Relaxed structures from a DFT study of these cases:
- interstitial Mg in CoSi2 (Fm-3m)
- Mg on Co's site in CoSi2 (Fm-3m)
- Mg on Si's site in CoSi2 (Fm-3m)

They can include metastable forms and reference structures, such as a clean host or a free molecule. Learned potentials proposed many of the starting structures, and made any amorphous part.

A periodic cell (Co64MgSi128), relaxed in r2SCAN:
193
Lattice="0 10.632 10.632 10.632 0 10.632 10.632 10.632 0" pbc="T T T"
Co 2.658 2.658 0.033
Co 7.974 7.974 0.001
Si 1.229 1.229 1.229
Si 4.087 4.087 1.229
Si 6.654 6.654 1.331
Si 9.294 9.294 1.331
Co 2.658 0.033 2.658
Co 0.033 2.658 2.658
Mg 2.658 2.658 2.658
Co 5.283 2.658 2.658
Co 2.658 5.283 2.658
Co 7.972 5.312 2.658
Co 5.312 7.972 2.658
Co 10.636 7.976 2.658
Co 7.976 10.636 2.658
Si 6.654 3.989 3.989
Si 9.304 6.644 3.985
Si 3.989 6.654 3.989
Si 6.654 6.654 3.985
Si 6.644 9.304 3.985
Si 9.294 9.294 3.985
Si 11.959 9.294 3.989
Si 9.294 11.959 3.989
Si 4.087 1.229 4.087
Si 1.229 4.087 4.087
Si 4.087 4.087 4.087
Si 11.861 11.861 4.087
Co 2.658 2.658 5.283
Co 7.972 2.658 5.312
Co 10.631 5.317 5.317
Co 2.658 7.972 5.312
Co 7.974 7.974 5.315
Co 13.29 7.976 5.312
Co 5.317 10.631 5.317
Co 7.976 13.29 5.312
Co 5.353 5.353 5.353
Co 10.595 10.595 5.353
Si 9.304 3.985 6.644
Si 9.305 6.643 6.643
Si 11.963 6.644 6.644
Si 3.985 9.304 6.644
Si 6.643 9.305 6.643
Si 6.644 11.963 6.644
Si 6.654 1.331 6.654
Si 3.989 3.989 6.654
Si 6.654 3.985 6.654
Si 1.331 6.654 6.654
Si 3.985 6.654 6.654
Si 6.664 6.664 6.664
Si 9.284 9.284 6.664
Si 11.963 9.294 6.654
Si 14.617 9.294 6.654
Si 9.294 11.963 6.654
Si 11.959 11.959 6.654
Si 14.621 11.959 6.654
Si 9.294 14.617 6.654
Si 11.959 14.621 6.654
Co 7.974 0.001 7.974
Co 5.312 2.658 7.972
Co 10.636 2.658 7.976
Co 2.658 5.312 7.972
Co 7.974 5.315 7.974
Co 13.29 5.312 7.976
Co 0.001 7.974 7.974
Co 5.315 7.974 7.974
Co 10.633 7.974 7.974
Co 15.947 7.974 7.974
Co 2.658 10.636 7.976
Co 7.974 10.633 7.974
Co 13.29 10.636 7.972
Co 5.312 13.29 7.976
Co 10.636 13.29 7.972
Co 7.974 15.947 7.974
Si 9.294 1.331 9.294
Si 6.644 3.985 9.304
Si 9.294 3.985 9.294
Si 11.959 3.989 9.294
Si 3.985 6.644 9.304
Si 6.643 6.643 9.305
Si 9.284 6.664 9.284
Si 11.963 6.654 9.294
Si 14.617 6.654 9.294
Si 1.331 9.294 9.294
Si 3.985 9.294 9.294
Si 6.664 9.284 9.284
Si 9.305 9.305 9.305
Si 11.963 9.304 9.304
Si 14.617 9.304 9.304
Si 17.275 9.305 9.305
Si 3.989 11.959 9.294
Si 6.654 11.963 9.294
Si 9.304 11.963 9.304
Si 11.961 11.961 9.308
Si 14.619 11.961 9.308
Si 17.276 11.963 9.304
Si 6.654 14.617 9.294
Si 9.304 14.617 9.304
Si 11.961 14.619 9.308
Si 14.619 14.619 9.308
Si 9.305 17.275 9.305
Si 11.963 17.276 9.304
Co 7.976 2.658 10.636
Co 5.317 5.317 10.631
Co 10.595 5.353 10.595
Co 2.658 7.976 10.636
Co 7.974 7.974 10.633
Co 13.29 7.972 10.636
Co 5.353 10.595 10.595
Co 10.631 10.631 10.631
Co 15.949 10.631 10.631
Co 7.972 13.29 10.636
Co 13.29 13.29 10.635
Co 10.631 15.949 10.631
Si 11.861 4.087 11.861
Si 4.087 11.861 11.861
Si 9.294 3.989 11.959
Si 6.644 6.644 11.963
Si 9.294 6.654 11.963
Si 11.959 6.654 11.959
Si 14.621 6.654 11.959
Si 3.989 9.294 11.959
Si 6.654 9.294 11.963
Si 9.304 9.304 11.963
Si 11.961 9.308 11.961
Si 14.619 9.308 11.961
Si 17.276 9.304 11.963
Si 6.654 11.959 11.959
Si 9.308 11.961 11.961
Si 11.96 11.96 11.96
Si 14.62 11.96 11.96
Si 17.272 11.961 11.961
Si 19.926 11.959 11.959
Si 6.654 14.621 11.959
Si 9.308 14.619 11.961
Si 11.96 14.62 11.96
Si 14.62 14.62 11.96
Si 17.272 14.619 11.961
Si 9.304 17.276 11.963
Si 11.961 17.272 11.961
Si 14.619 17.272 11.961
Si 11.959 19.926 11.959
Co 7.976 5.312 13.29
Co 5.312 7.976 13.29
Co 10.636 7.972 13.29
Co 7.972 10.636 13.29
Co 13.29 10.635 13.29
Co 10.635 13.29 13.29
Co 15.945 13.29 13.29
Co 13.29 15.945 13.29
Si 9.294 6.654 14.617
Si 11.959 6.654 14.621
Si 6.654 9.294 14.617
Si 9.304 9.304 14.617
Si 11.961 9.308 14.619
Si 14.619 9.308 14.619
Si 6.654 11.959 14.621
Si 9.308 11.961 14.619
Si 11.96 11.96 14.62
Si 14.62 11.96 14.62
Si 17.272 11.961 14.619
Si 9.308 14.619 14.619
Si 11.96 14.62 14.62
Si 14.62 14.62 14.62
Si 17.272 14.619 14.619
Si 19.926 14.621 14.621
Si 11.961 17.272 14.619
Si 14.619 17.272 14.619
Si 17.276 17.276 14.617
Si 14.621 19.926 14.621
Co 7.974 7.974 15.947
Co 10.631 10.631 15.949
Co 13.29 13.29 15.945
Co 15.949 15.949 15.949
Co 21.227 15.985 15.985
Co 15.985 21.227 15.985
Si 9.305 9.305 17.275
Si 11.963 9.304 17.276
Si 9.304 11.963 17.276
Si 11.961 11.961 17.272
Si 14.619 11.961 17.272
Si 11.961 14.619 17.272
Si 14.619 14.619 17.272
Si 17.276 14.617 17.276
Si 14.617 17.276 17.276
Si 17.275 17.275 17.275
Si 19.916 17.296 17.296
Si 17.296 19.916 17.296
Si 11.959 11.959 19.926
Si 14.621 14.621 19.926
Si 17.296 17.296 19.916
Si 19.916 19.916 19.916
Co 15.985 15.985 21.227
Co 21.227 21.227 21.227

A periodic cell (Co63MgSi128), relaxed in r2SCAN:
192
Lattice="0 10.632 10.632 10.632 0 10.632 10.632 10.632 0" pbc="T T T"
Mg 0 0 0
Co 2.668 2.668 0
Co 5.316 5.316 0
Co 7.964 7.964 0
Si 3.997 3.997 1.333
Si 6.635 6.635 1.333
Si 1.475 1.475 1.475
Si 9.157 9.157 1.475
Co 2.668 0 2.668
Co 0 2.668 2.668
Co 5.32 2.661 2.661
Co 2.661 5.32 2.661
Co 7.971 5.312 2.661
Co 5.312 7.971 2.661
Co 10.632 7.964 2.668
Co 7.964 10.632 2.668
Si 3.997 1.333 3.997
Si 1.333 3.997 3.997
Si 3.99 3.99 3.99
Si 6.644 3.988 3.988
Si 3.988 6.644 3.988
Si 6.642 6.642 3.99
Si 9.299 6.635 3.997
Si 6.635 9.299 3.997
Si 9.299 9.299 4.027
Si 11.965 9.299 4.027
Si 9.299 11.965 4.027
Si 11.965 11.965 4.027
Co 5.316 0 5.316
Co 2.661 2.661 5.32
Co 7.971 2.661 5.312
Co 0 5.316 5.316
Co 5.316 5.316 5.316
Co 10.632 5.316 5.316
Co 2.661 7.971 5.312
Co 7.971 7.971 5.32
Co 5.316 10.632 5.316
Co 10.632 10.632 5.325
Si 6.635 1.333 6.635
Si 3.988 3.988 6.644
Si 6.642 3.99 6.642
Si 9.299 3.997 6.635
Si 1.333 6.635 6.635
Si 3.99 6.642 6.642
Si 6.644 6.644 6.644
Si 9.304 6.647 6.647
Si 11.96 6.647 6.647
Si 3.997 9.299 6.635
Si 6.647 9.304 6.647
Si 14.617 9.304 6.647
Si 6.647 11.96 6.647
Si 14.617 11.96 6.647
Si 9.304 14.617 6.647
Si 11.96 14.617 6.647
Si 9.3 9.3 6.654
Si 11.964 9.3 6.654
Si 9.3 11.964 6.654
Si 11.964 11.964 6.654
Co 7.964 0 7.964
Co 5.312 2.661 7.971
Co 10.632 2.668 7.964
Co 2.661 5.312 7.971
Co 7.971 5.32 7.971
Co 0 7.964 7.964
Co 5.32 7.971 7.971
Co 10.632 7.975 7.975
Co 2.668 10.632 7.964
Co 7.975 10.632 7.975
Co 13.289 10.632 7.975
Co 10.632 13.289 7.975
Si 9.157 1.475 9.157
Si 1.475 9.157 9.157
Si 6.635 3.997 9.299
Si 9.299 4.027 9.299
Si 11.965 4.027 9.299
Si 3.997 6.635 9.299
Si 6.647 6.647 9.304
Si 14.617 6.647 9.304
Si 9.3 6.654 9.3
Si 11.964 6.654 9.3
Si 4.027 9.299 9.299
Si 6.654 9.3 9.3
Si 9.304 9.304 9.304
Si 11.96 9.304 9.304
Si 14.61 9.3 9.3
Si 17.237 9.299 9.299
Si 4.027 11.965 9.299
Si 6.654 11.964 9.3
Si 9.304 11.96 9.304
Si 11.96 11.96 9.304
Si 14.61 11.964 9.3
Si 17.237 11.965 9.299
Si 6.647 14.617 9.304
Si 9.3 14.61 9.3
Si 11.964 14.61 9.3
Si 14.617 14.617 9.304
Si 9.299 17.237 9.299
Si 11.965 17.237 9.299
Co 7.964 2.668 10.632
Co 5.316 5.316 10.632
Co 10.632 5.325 10.632
Co 2.668 7.964 10.632
Co 7.975 7.975 10.632
Co 13.289 7.975 10.632
Co 5.325 10.632 10.632
Co 10.632 10.632 10.632
Co 15.939 10.632 10.632
Co 7.975 13.289 10.632
Co 13.289 13.289 10.632
Co 10.632 15.939 10.632
Si 9.299 4.027 11.965
Si 11.965 4.027 11.965
Si 6.647 6.647 11.96
Si 14.617 6.647 11.96
Si 9.3 6.654 11.964
Si 11.964 6.654 11.964
Si 4.027 9.299 11.965
Si 6.654 9.3 11.964
Si 9.304 9.304 11.96
Si 11.96 9.304 11.96
Si 14.61 9.3 11.964
Si 17.237 9.299 11.965
Si 4.027 11.965 11.965
Si 6.654 11.964 11.964
Si 9.304 11.96 11.96
Si 11.96 11.96 11.96
Si 14.61 11.964 11.964
Si 17.237 11.965 11.965
Si 6.647 14.617 11.96
Si 9.3 14.61 11.964
Si 11.964 14.61 11.964
Si 14.617 14.617 11.96
Si 17.267 14.629 11.965
Si 9.299 17.237 11.965
Si 11.965 17.237 11.965
Si 14.629 17.267 11.965
Si 19.789 12.107 12.107
Si 12.107 19.789 12.107
Co 10.632 7.975 13.289
Co 7.975 10.632 13.289
Co 13.289 10.632 13.289
Co 10.632 13.289 13.289
Co 15.944 13.293 13.293
Co 13.293 15.944 13.293
Co 18.603 15.952 13.293
Co 15.952 18.603 13.293
Si 9.304 6.647 14.617
Si 11.96 6.647 14.617
Si 6.647 9.304 14.617
Si 9.3 9.3 14.61
Si 11.964 9.3 14.61
Si 14.617 9.304 14.617
Si 6.647 11.96 14.617
Si 9.3 11.964 14.61
Si 11.964 11.964 14.61
Si 14.617 11.96 14.617
Si 17.267 11.965 14.629
Si 9.304 14.617 14.617
Si 11.96 14.617 14.617
Si 14.62 14.62 14.62
Si 17.274 14.622 14.622
Si 19.931 14.629 14.629
Si 11.965 17.267 14.629
Si 14.622 17.274 14.622
Si 17.276 17.276 14.62
Si 14.629 19.931 14.629
Co 10.632 10.632 15.939
Co 13.293 13.293 15.944
Co 15.948 15.948 15.948
Co 18.603 18.603 15.944
Co 18.603 13.293 15.952
Co 13.293 18.603 15.952
Si 9.299 9.299 17.237
Si 11.965 9.299 17.237
Si 9.299 11.965 17.237
Si 11.965 11.965 17.237
Si 14.629 11.965 17.267
Si 11.965 14.629 17.267
Si 14.622 14.622 17.274
Si 17.276 14.62 17.276
Si 14.62 17.276 17.276
Si 17.274 17.274 17.274
Si 19.931 17.267 17.267
Si 17.267 19.931 17.267
Co 15.952 13.293 18.603
Co 18.603 15.944 18.603
Co 13.293 15.952 18.603
Co 15.944 18.603 18.603
Si 12.107 12.107 19.789
Si 19.789 19.789 19.789
Si 14.629 14.629 19.931
Si 17.267 17.267 19.931

A periodic cell (Co64MgSi127), relaxed in r2SCAN:
192
Lattice="0 10.632 10.632 10.632 0 10.632 10.632 10.632 0" pbc="T T T"
Co 5.321 5.321 -0.001
Co 7.968 7.968 -0.001
Mg 1.329 1.329 1.329
Si 3.995 3.995 1.338
Si 6.645 6.645 1.334
Si 9.295 9.295 1.338
Co 5.328 2.668 2.668
Co 2.668 5.328 2.668
Co 7.975 5.315 2.658
Co 5.315 7.975 2.658
Co 10.622 7.962 2.668
Co 7.962 10.622 2.668
Si 3.995 1.338 3.995
Si 1.338 3.995 3.995
Si 3.992 3.992 3.992
Si 6.65 3.992 3.992
Si 3.992 6.65 3.992
Si 6.645 6.645 3.985
Si 9.297 6.64 3.992
Si 6.64 9.297 3.992
Si 9.298 9.298 3.992
Si 11.952 9.295 3.995
Si 9.295 11.952 3.995
Si 11.961 11.961 4.023
Co 5.321 -0.001 5.321
Co 2.668 2.668 5.328
Co 7.975 2.658 5.315
Co -0.001 5.321 5.321
Co 5.32 5.32 5.32
Co 10.632 5.315 5.315
Co 2.658 7.975 5.315
Co 7.97 7.97 5.32
Co 13.29 7.968 5.321
Co 5.315 10.632 5.315
Co 10.622 10.622 5.328
Co 7.968 13.29 5.321
Si 6.645 1.334 6.645
Si 3.992 3.992 6.65
Si 6.645 3.985 6.645
Si 9.297 3.992 6.64
Si 1.334 6.645 6.645
Si 3.985 6.645 6.645
Si 6.645 6.645 6.645
Si 9.305 6.645 6.645
Si 11.956 6.645 6.645
Si 3.992 9.297 6.64
Si 6.645 9.305 6.645
Si 9.297 9.297 6.65
Si 11.961 9.3 6.648
Si 14.62 9.302 6.65
Si 6.645 11.956 6.645
Si 9.3 11.961 6.648
Si 11.961 11.961 6.644
Si 14.622 11.961 6.648
Si 9.302 14.62 6.65
Si 11.961 14.622 6.648
Co 7.968 -0.001 7.968
Co 5.315 2.658 7.975
Co 10.622 2.668 7.962
Co 2.658 5.315 7.975
Co 7.97 5.32 7.97
Co 13.29 5.321 7.968
Co -0.001 7.968 7.968
Co 5.32 7.97 7.97
Co 10.632 7.975 7.975
Co 15.948 7.974 7.974
Co 2.668 10.622 7.962
Co 7.975 10.632 7.975
Co 13.289 10.632 7.973
Co 5.321 13.29 7.968
Co 10.632 13.289 7.973
Co 7.974 15.948 7.974
Si 9.295 1.338 9.295
Si 6.64 3.992 9.297
Si 9.298 3.992 9.298
Si 11.952 3.995 9.295
Si 3.992 6.64 9.297
Si 6.645 6.645 9.305
Si 9.297 6.65 9.297
Si 11.961 6.648 9.3
Si 14.62 6.65 9.302
Si 1.338 9.295 9.295
Si 3.992 9.298 9.298
Si 6.65 9.297 9.297
Si 9.303 9.303 9.303
Si 11.961 9.304 9.304
Si 14.617 9.304 9.304
Si 17.272 9.302 9.302
Si 3.995 11.952 9.295
Si 6.648 11.961 9.3
Si 9.304 11.961 9.304
Si 11.961 11.961 9.304
Si 14.618 11.961 9.304
Si 17.274 11.961 9.3
Si 6.65 14.62 9.302
Si 9.304 14.617 9.304
Si 11.961 14.618 9.304
Si 14.618 14.618 9.303
Si 9.302 17.272 9.302
Si 11.961 17.274 9.3
Co 7.962 2.668 10.622
Co 5.315 5.315 10.632
Co 10.622 5.328 10.622
Co 2.668 7.962 10.622
Co 7.975 7.975 10.632
Co 13.289 7.973 10.632
Co 5.328 10.622 10.622
Co 10.632 10.632 10.632
Co 15.949 10.632 10.632
Co 7.973 13.289 10.632
Co 13.29 13.29 10.632
Co 10.632 15.949 10.632
Si 9.295 3.995 11.952
Si 11.961 4.023 11.961
Si 6.645 6.645 11.956
Si 9.3 6.648 11.961
Si 11.961 6.644 11.961
Si 14.622 6.648 11.961
Si 3.995 9.295 11.952
Si 6.648 9.3 11.961
Si 9.304 9.304 11.961
Si 11.961 9.304 11.961
Si 14.618 9.304 11.961
Si 17.274 9.3 11.961
Si 4.023 11.961 11.961
Si 6.644 11.961 11.961
Si 9.304 11.961 11.961
Si 11.961 11.961 11.961
Si 14.618 11.961 11.961
Si 17.278 11.961 11.961
Si 19.899 11.961 11.961
Si 6.648 14.622 11.961
Si 9.304 14.618 11.961
Si 11.961 14.618 11.961
Si 14.618 14.618 11.961
Si 17.274 14.622 11.961
Si 9.3 17.274 11.961
Si 11.961 17.278 11.961
Si 14.622 17.274 11.961
Si 11.961 19.899 11.961
Co 7.968 5.321 13.29
Co 5.321 7.968 13.29
Co 10.632 7.973 13.289
Co 7.973 10.632 13.289
Co 13.29 10.632 13.29
Co 10.632 13.29 13.29
Co 15.949 13.289 13.289
Co 13.289 15.949 13.289
Co 21.2 13.354 13.354
Co 13.354 21.2 13.354
Si 9.302 6.65 14.62
Si 11.961 6.648 14.622
Si 6.65 9.302 14.62
Si 9.304 9.304 14.617
Si 11.961 9.304 14.618
Si 14.618 9.303 14.618
Si 6.648 11.961 14.622
Si 9.304 11.961 14.618
Si 11.961 11.961 14.618
Si 14.618 11.961 14.618
Si 17.274 11.961 14.622
Si 9.303 14.618 14.618
Si 11.961 14.618 14.618
Si 14.617 14.617 14.617
Si 17.272 14.62 14.62
Si 19.904 14.649 14.649
Si 11.961 17.274 14.622
Si 14.62 17.272 14.62
Si 17.277 17.277 14.622
Si 14.649 19.904 14.649
Co 7.974 7.974 15.948
Co 10.632 10.632 15.949
Co 13.289 13.289 15.949
Co 15.948 15.948 15.948
Si 9.302 9.302 17.272
Si 11.961 9.3 17.274
Si 9.3 11.961 17.274
Si 11.961 11.961 17.278
Si 14.622 11.961 17.274
Si 11.961 14.622 17.274
Si 14.62 14.62 17.272
Si 17.277 14.622 17.277
Si 14.622 17.277 17.277
Si 17.277 17.277 17.277
Si 19.932 17.277 17.277
Si 17.277 19.932 17.277
Si 11.961 11.961 19.899
Si 14.649 14.649 19.904
Si 17.277 17.277 19.932
Si 19.904 19.904 19.904
Co 13.354 13.354 21.2
Co 21.2 21.2 21.2
